Relaxed surfaces of InNbV2 (Fm-3m)

Miller indices refer to the conventional cell with roughly a = 6.3 Å. A slab's termination, or an adsorbate's site, needn't be the most stable one. Unless it was free, the lattice is the bulk crystal's, which may come from another functional.

A (110) slab (6 In, 6 Nb and 12 V atoms), relaxed in PBEsol:
24
Lattice="4.5006 0 0 0 6.3648 0 0 0 26.0315" pbc="T T F"
In 0 0 7.149
V 2.25 1.649 7.533
Nb 0 3.182 7.471
V 2.25 4.715 7.532
V 0 1.587 9.51
V 0 4.778 9.511
Nb 2.25 0 9.627
In 2.25 3.182 9.773
In 0 0 11.798
Nb 0 3.182 11.888
V 2.25 1.584 11.971
V 2.25 4.78 11.971
Nb 2.25 0 14.144
V 0 1.598 14.061
V 0 4.767 14.061
In 2.25 3.182 14.233
In 0 0 16.259
Nb 0 3.182 16.404
V 2.25 1.595 16.521
V 2.25 4.769 16.521
V 0 1.533 18.499
V 0 4.831 18.499
Nb 2.25 0 18.561
In 2.25 3.182 18.882

A (311) slab (12 In, 12 Nb and 24 V atoms), relaxed in PBEsol:
48
Lattice="7.7953 0 0 2.5984 8.618 0 0 0 26.2944" pbc="T T F"
In 2.828 8.6 7.405
V 1.619 4.2 7.994
V 5.494 0.759 8.2
Nb 2.633 1.56 8.508
Nb 3.802 5.942 8.54
V 7.82 2.307 8.921
V 9.185 6.701 8.854
In 5.208 3.326 9.065
In 6.503 7.313 9.081
V 2.582 3.932 9.825
V 3.993 8.185 9.87
Nb 7.744 4.73 10.231
Nb 6.557 0.364 10.331
V 3.961 1.168 10.615
V 5.156 5.55 10.78
In 1.355 1.936 11.271
In 2.56 6.277 11.272
V 6.514 2.789 11.587
V 7.741 7.007 11.667
Nb 3.899 3.526 12.2
Nb 5.225 7.841 12.232
V 0.023 0.015 12.687
V 9.053 4.294 12.654
In 5.219 0.812 13.096
In 6.468 5.065 13.191
V 2.634 1.583 13.634
V 3.869 5.862 13.601
Nb 7.788 2.352 14.088
Nb 9.061 6.654 14.056
V 6.545 7.488 14.621
V 5.172 3.087 14.7
In 2.537 3.941 15.017
In 3.93 8.218 15.016
V 6.53 0.327 15.508
V 7.726 4.71 15.673
Nb 5.13 5.513 15.957
Nb 3.943 1.147 16.057
V 2.497 6.31 16.418
V 1.309 1.946 16.463
In 6.479 2.552 17.223
In 7.782 7.182 17.207
V 3.867 3.571 17.367
V 5.101 7.794 17.435
Nb 2.688 8.553 17.747
Nb 9.054 4.318 17.78
V 6.192 5.119 18.088
V 2.273 1.678 18.294
In 3.662 5.896 18.884

A (100) slab (10 In, 10 Nb and 20 V atoms), relaxed in PBEsol:
40
Lattice="4.5006 0 0 0 9.0012 0 0 0 30.692" pbc="T T F"
V 0 7.015 7.823
V 2.25 8.294 8.191
In 0 0.65 8.639
In 0 4.393 8.911
Nb 2.25 6.202 9.026
Nb 2.25 2.41 9.208
V 0 7.152 10.198
V 2.25 0.016 10.429
V 0 2.352 10.742
V 2.25 4.378 10.701
In 2.25 6.794 12.053
Nb 0 0.019 12.172
In 2.25 2.158 12.244
Nb 0 4.567 12.202
V 2.25 4.534 13.701
V 0 2.249 13.762
V 0 6.771 13.758
V 2.25 8.948 13.79
In 0 0 15.345
In 0 4.501 15.345
Nb 2.25 6.744 15.338
Nb 2.25 2.257 15.353
V 2.25 0.054 16.901
V 0 2.23 16.933
V 0 6.752 16.929
V 2.25 4.467 16.99
In 2.25 6.843 18.446
Nb 0 4.435 18.489
Nb 0 8.982 18.519
In 2.25 2.207 18.639
V 0 6.65 19.949
V 2.25 4.624 19.991
V 2.25 8.985 20.262
V 0 1.849 20.494
Nb 2.25 6.591 21.482
Nb 2.25 2.8 21.665
In 0 4.609 21.78
In 0 8.352 22.053
V 2.25 0.707 22.5
V 0 1.987 22.868

A (210) slab (16 In, 16 Nb and 32 V atoms), relaxed in PBEsol:
64
Lattice="6.3648 0 0 0 14.2321 0 0 0 26.1657" pbc="T T F"
V 1.48 2.256 7.674
V 4.894 2.256 7.674
In 0.005 14.121 7.845
In 3.187 7.088 8.087
Nb 3.187 0.111 8.177
Nb 0.005 7.081 8.345
V 1.527 4.971 8.795
V 4.848 4.971 8.795
V 1.706 12.16 8.914
V 4.669 12.16 8.915
In 0.005 9.965 9.233
Nb 3.187 9.974 9.505
Nb 0.005 2.854 9.632
In 3.187 2.919 9.671
V 1.605 0.672 10.114
V 4.769 0.672 10.114
V 1.585 7.859 10.218
V 4.789 7.859 10.218
Nb 0.005 12.794 10.912
In 0.005 5.712 10.985
Nb 3.187 5.703 10.961
In 3.187 12.836 11.07
V 1.554 10.649 11.538
V 4.82 10.649 11.538
V 1.584 3.589 11.763
V 4.79 3.589 11.763
In 0.005 1.377 12.288
Nb 3.187 1.402 12.351
Nb 0.005 8.553 12.383
In 3.187 8.596 12.395
V 1.647 6.428 13.045
V 4.728 6.427 13.045
V 1.545 13.497 13.121
V 4.829 13.497 13.121
Nb 0.005 4.291 13.815
In 0.005 11.329 13.771
Nb 3.187 11.372 13.783
In 3.187 4.316 13.878
V 1.608 2.103 14.403
V 4.767 2.103 14.403
V 1.638 9.276 14.628
V 4.737 9.276 14.628
In 0.005 7.089 15.096
Nb 0.005 14.222 15.204
In 3.187 14.213 15.181
Nb 3.187 7.131 15.254
V 1.607 12.066 15.947
V 4.768 12.066 15.947
V 1.587 5.021 16.052
V 4.787 5.021 16.052
In 0.005 2.774 16.495
Nb 3.187 2.839 16.534
Nb 0.005 9.951 16.661
In 3.187 9.96 16.933
V 1.486 7.765 17.251
V 4.888 7.765 17.251
V 1.665 0.721 17.371
V 4.709 0.721 17.371
Nb 3.187 12.844 17.821
Nb 0.005 5.582 17.988
In 0.005 12.837 18.078
In 3.187 5.804 18.32
V 1.712 3.437 18.492
V 4.663 3.437 18.492
